Relaxed structures from a DFT study of CH3CH2CHC adsorbed on Si-terminated TiSi(210) (axes b < c < a)

They can include metastable forms and reference structures, such as a clean host or a free molecule. Learned potentials proposed many of the starting structures, and made any amorphous part.

A slab (C4H6Si32Ti32), relaxed in rev-vdW-DF2 with the first 36 atoms held:
74
Lattice="10.9641 0 0 -4.5495 8.8918 0 0 0 25" pbc="T T F"
Si -0.157 1.901 6
Si 4.657 3.206 6
Si -2.432 6.347 6
Si 2.382 7.652 6
Ti 2.087 3.151 6.142
Ti 6.984 4.295 6.142
Ti -0.188 7.597 6.142
Ti 4.709 8.741 6.142
Ti 1.447 0.019 6.636
Ti 6.344 1.162 6.636
Ti -0.828 4.465 6.636
Ti 4.069 5.608 6.636
Si 3.774 1.107 6.778
Si 8.588 2.413 6.778
Si 1.499 5.553 6.778
Si 6.313 6.859 6.778
Si 8.401 0.67 8.426
Si 2.251 1.975 8.426
Si 6.126 5.116 8.426
Si -0.024 6.421 8.426
Ti -0.319 1.92 8.568
Ti 4.578 3.064 8.568
Ti -2.594 6.366 8.568
Ti 2.303 7.51 8.568
Ti 7.73 3.234 9.062
Ti 1.663 4.377 9.062
Ti 5.455 7.68 9.062
Ti -0.612 8.823 9.062
Si 6.182 1.181 9.204
Si -0.907 4.322 9.204
Si 3.907 5.627 9.204
Si -3.182 8.768 9.204
Si -0.155 0.744 10.852
Si 3.72 3.885 10.852
Si -2.43 5.19 10.852
Si 1.445 8.331 10.852
Ti 8.231 0.7 11.028
Ti 2.171 1.824 11.037
Ti 5.959 5.137 11.041
Ti -0.094 6.268 11.025
Ti 5.312 2.002 11.497
Ti -0.751 3.142 11.511
Ti 3.037 6.439 11.522
Ti -3.023 7.592 11.505
Si 7.619 3.13 11.633
Si 1.516 4.347 11.647
Si 5.347 7.577 11.624
Si -0.75 8.79 11.609
Ti -0.192 0.632 13.348
Ti 3.601 3.858 13.341
Ti -2.492 5.059 13.35
Si -1.009 7.159 13.43
Ti 1.328 8.309 13.407
Si 1.306 2.716 13.54
Si 6.181 3.893 13.529
Si 3.945 8.365 13.466
Ti 2.93 0.814 13.746
Ti 7.872 1.881 13.782
Ti 5.654 6.343 13.763
Ti 0.699 5.31 13.863
Si 5.229 1.801 14.148
Si -0.937 3.175 14.192
Si 3.124 6.201 14.231
Si -3.193 7.636 14.2
C 1.508 6.799 15.052
C 1.437 7.826 15.974
H 7.749 1.356 16.124
H 0.435 8.141 16.309
H 3.512 7.845 16.517
C 2.564 8.293 16.86
C 7.286 0.909 17.03
H 6.329 1.425 17.198
H 7.965 1.141 17.863
H 2.363 7.862 17.861

A slab (C4H6Si32Ti32), relaxed in rev-vdW-DF2 with the first 36 atoms held:
74
Lattice="10.9641 0 0 -4.5495 8.8918 0 0 0 25" pbc="T T F"
Si -0.157 1.901 6
Si 4.657 3.206 6
Si -2.432 6.347 6
Si 2.382 7.652 6
Ti 2.087 3.151 6.142
Ti 6.984 4.295 6.142
Ti -0.188 7.597 6.142
Ti 4.709 8.741 6.142
Ti 1.447 0.019 6.636
Ti 6.344 1.162 6.636
Ti -0.828 4.465 6.636
Ti 4.069 5.608 6.636
Si 3.774 1.107 6.778
Si 8.588 2.413 6.778
Si 1.499 5.553 6.778
Si 6.313 6.859 6.778
Si 8.401 0.67 8.426
Si 2.251 1.975 8.426
Si 6.126 5.116 8.426
Si -0.024 6.421 8.426
Ti -0.319 1.92 8.568
Ti 4.578 3.064 8.568
Ti -2.594 6.366 8.568
Ti 2.303 7.51 8.568
Ti 7.73 3.234 9.062
Ti 1.663 4.377 9.062
Ti 5.455 7.68 9.062
Ti -0.612 8.823 9.062
Si 6.182 1.181 9.204
Si -0.907 4.322 9.204
Si 3.907 5.627 9.204
Si -3.182 8.768 9.204
Si -0.155 0.744 10.852
Si 3.72 3.885 10.852
Si -2.43 5.19 10.852
Si 1.445 8.331 10.852
Ti 8.233 0.705 11.02
Ti 2.178 1.817 11.031
Ti 5.956 5.141 11.037
Ti -0.103 6.271 11.04
Ti 5.316 1.997 11.51
Ti -0.758 3.138 11.517
Ti 3.046 6.442 11.503
Ti -3.024 7.582 11.504
Si 7.617 3.133 11.646
Si 1.515 4.347 11.623
Si 5.346 7.589 11.611
Si -0.76 8.791 11.627
Ti 3.602 3.928 13.35
Ti -2.525 5.109 13.344
Ti -0.252 0.663 13.418
Si 3.867 8.338 13.425
Ti 1.299 8.362 13.35
Si 1.333 2.747 13.477
Si 6.17 3.917 13.536
Si -0.983 7.18 13.524
Ti 5.586 6.351 13.746
Ti 2.93 0.836 13.77
Ti 0.695 5.314 13.766
Ti 7.911 1.911 13.868
Si 5.229 1.833 14.195
Si -0.9 3.34 14.218
Si 2.977 6.288 14.19
Si -3.229 7.646 14.174
C 9.58 1.7 15.069
C 10.382 1.042 15.98
H 0.365 1.494 16.312
H 4.545 8.248 16.32
C 5.336 8.806 16.848
H 6.159 8.102 17.057
H 8.477 1.132 17.983
C 9.328 0.461 18.172
H 10.093 1.028 18.723
H 4.434 8.53 18.816

A slab (C4H6Si32Ti32), relaxed in rev-vdW-DF2 with the first 36 atoms held:
74
Lattice="10.9641 0 0 -4.5495 8.8918 0 0 0 25" pbc="T T F"
Si -0.157 1.901 6
Si 4.657 3.206 6
Si -2.432 6.347 6
Si 2.382 7.652 6
Ti 2.087 3.151 6.142
Ti 6.984 4.295 6.142
Ti -0.188 7.597 6.142
Ti 4.709 8.741 6.142
Ti 1.447 0.019 6.636
Ti 6.344 1.162 6.636
Ti -0.828 4.465 6.636
Ti 4.069 5.608 6.636
Si 3.774 1.107 6.778
Si 8.588 2.413 6.778
Si 1.499 5.553 6.778
Si 6.313 6.859 6.778
Si 8.401 0.67 8.426
Si 2.251 1.975 8.426
Si 6.126 5.116 8.426
Si -0.024 6.421 8.426
Ti -0.319 1.92 8.568
Ti 4.578 3.064 8.568
Ti -2.594 6.366 8.568
Ti 2.303 7.51 8.568
Ti 7.73 3.234 9.062
Ti 1.663 4.377 9.062
Ti 5.455 7.68 9.062
Ti -0.612 8.823 9.062
Si 6.182 1.181 9.204
Si -0.907 4.322 9.204
Si 3.907 5.627 9.204
Si -3.182 8.768 9.204
Si -0.155 0.744 10.852
Si 3.72 3.885 10.852
Si -2.43 5.19 10.852
Si 1.445 8.331 10.852
Ti 8.23 0.704 11.028
Ti 2.173 1.82 11.036
Ti 5.956 5.141 11.039
Ti -0.092 6.264 11.023
Ti 5.314 2.003 11.498
Ti -0.752 3.138 11.506
Ti 3.033 6.437 11.527
Ti -3.024 7.592 11.502
Si 7.616 3.135 11.623
Si 1.516 4.337 11.64
Si 5.343 7.579 11.625
Si -0.749 8.789 11.612
Ti -0.195 0.625 13.349
Ti 3.596 3.869 13.347
Ti -2.494 5.054 13.347
Si -1.013 7.145 13.421
Ti 1.307 8.3 13.432
Si 1.312 2.704 13.54
Si 6.178 3.903 13.519
Si 3.931 8.373 13.478
Ti 2.951 0.808 13.763
Ti 7.873 1.893 13.762
Ti 0.685 5.277 13.849
Ti 5.642 6.351 13.767
Si 5.252 1.813 14.155
Si -0.936 3.166 14.188
Si 3.102 6.23 14.236
Si -3.196 7.628 14.189
C 1.482 6.763 15.061
C 1.255 7.731 16.016
H 3.471 0.658 16.213
H -0.751 7.083 16.393
H 2.08 8.352 16.397
C -0.004 7.754 16.847
C 3.932 0.23 17.127
H 4.681 0.962 17.464
H 0.267 7.295 17.819
H 3.138 0.161 17.884

A slab (C4H6Si32Ti32), relaxed in rev-vdW-DF2 with the first 36 atoms held:
74
Lattice="10.9641 0 0 -4.5495 8.8918 0 0 0 25" pbc="T T F"
Si -0.157 1.901 6
Si 4.657 3.206 6
Si -2.432 6.347 6
Si 2.382 7.652 6
Ti 2.087 3.151 6.142
Ti 6.984 4.295 6.142
Ti -0.188 7.597 6.142
Ti 4.709 8.741 6.142
Ti 1.447 0.019 6.636
Ti 6.344 1.162 6.636
Ti -0.828 4.465 6.636
Ti 4.069 5.608 6.636
Si 3.774 1.107 6.778
Si 8.588 2.413 6.778
Si 1.499 5.553 6.778
Si 6.313 6.859 6.778
Si 8.401 0.67 8.426
Si 2.251 1.975 8.426
Si 6.126 5.116 8.426
Si -0.024 6.421 8.426
Ti -0.319 1.92 8.568
Ti 4.578 3.064 8.568
Ti -2.594 6.366 8.568
Ti 2.303 7.51 8.568
Ti 7.73 3.234 9.062
Ti 1.663 4.377 9.062
Ti 5.455 7.68 9.062
Ti -0.612 8.823 9.062
Si 6.182 1.181 9.204
Si -0.907 4.322 9.204
Si 3.907 5.627 9.204
Si -3.182 8.768 9.204
Si -0.155 0.744 10.852
Si 3.72 3.885 10.852
Si -2.43 5.19 10.852
Si 1.445 8.331 10.852
Ti 8.231 0.702 11.028
Ti 2.172 1.821 11.037
Ti 5.957 5.139 11.041
Ti -0.092 6.266 11.024
Ti 5.311 2.001 11.507
Ti -0.752 3.14 11.509
Ti 3.034 6.436 11.529
Ti -3.026 7.592 11.504
Si 7.615 3.134 11.626
Si 1.518 4.34 11.641
Si 5.344 7.577 11.626
Si -0.751 8.79 11.608
Ti -0.195 0.627 13.348
Ti 3.596 3.866 13.347
Ti -2.493 5.054 13.349
Si -1.013 7.152 13.421
Ti 1.318 8.312 13.405
Si 1.309 2.707 13.537
Si 6.177 3.895 13.527
Si 3.937 8.367 13.47
Ti 2.94 0.81 13.754
Ti 7.874 1.887 13.761
Ti 0.689 5.287 13.842
Ti 5.648 6.347 13.768
Si 5.244 1.802 14.178
Si -0.936 3.166 14.188
Si -3.193 7.633 14.198
Si 3.11 6.218 14.257
C 1.478 6.793 15.035
C 1.256 7.776 15.973
H 0.211 7.962 16.272
H 3.272 8.371 16.411
C 2.282 8.375 16.896
H 6.572 0.532 17.117
H 2.653 6.538 18.018
C 2.346 7.577 18.21
H 1.364 7.553 18.705
H 3.068 8.03 18.904

A slab (C4H6Si32Ti32), relaxed in rev-vdW-DF2 with the first 36 atoms held:
74
Lattice="10.9641 0 0 -4.5495 8.8918 0 0 0 25" pbc="T T F"
Si -0.157 1.901 6
Si 4.657 3.206 6
Si -2.432 6.347 6
Si 2.382 7.652 6
Ti 2.087 3.151 6.142
Ti 6.984 4.295 6.142
Ti -0.188 7.597 6.142
Ti 4.709 8.741 6.142
Ti 1.447 0.019 6.636
Ti 6.344 1.162 6.636
Ti -0.828 4.465 6.636
Ti 4.069 5.608 6.636
Si 3.774 1.107 6.778
Si 8.588 2.413 6.778
Si 1.499 5.553 6.778
Si 6.313 6.859 6.778
Si 8.401 0.67 8.426
Si 2.251 1.975 8.426
Si 6.126 5.116 8.426
Si -0.024 6.421 8.426
Ti -0.319 1.92 8.568
Ti 4.578 3.064 8.568
Ti -2.594 6.366 8.568
Ti 2.303 7.51 8.568
Ti 7.73 3.234 9.062
Ti 1.663 4.377 9.062
Ti 5.455 7.68 9.062
Ti -0.612 8.823 9.062
Si 6.182 1.181 9.204
Si -0.907 4.322 9.204
Si 3.907 5.627 9.204
Si -3.182 8.768 9.204
Si -0.155 0.744 10.852
Si 3.72 3.885 10.852
Si -2.43 5.19 10.852
Si 1.445 8.331 10.852
Ti 8.233 0.693 11.039
Ti 2.181 1.819 11.022
Ti 5.956 5.148 11.029
Ti -0.102 6.268 11.038
Ti 5.312 1.993 11.519
Ti -0.749 3.146 11.502
Ti 3.039 6.448 11.504
Ti -3.026 7.587 11.508
Si 7.621 3.132 11.624
Si 1.526 4.343 11.61
Si 5.343 7.579 11.628
Si -0.76 8.79 11.646
Ti -0.219 0.612 13.349
Ti -2.467 5.075 13.349
Ti 1.324 8.309 13.345
Si 1.268 2.707 13.426
Ti 3.596 3.858 13.417
Si 6.214 3.921 13.475
Si -0.968 7.16 13.539
Si 3.904 8.341 13.524
Ti 0.664 5.261 13.747
Ti 7.924 1.9 13.765
Ti 5.598 6.333 13.768
Ti 2.968 0.854 13.871
Si 5.389 1.767 14.219
Si -0.918 3.186 14.191
Si 2.969 6.251 14.173
Si -3.213 7.619 14.192
C 3.774 2.332 15.07
C 3.712 3.369 15.979
H 1.593 3.304 16.329
H 4.633 3.874 16.308
C 2.51 3.629 16.849
H 2.416 4.711 17.047
H 2.689 1.789 18.004
C 2.638 2.873 18.181
H 3.549 3.172 18.722
H 1.774 3.079 18.829
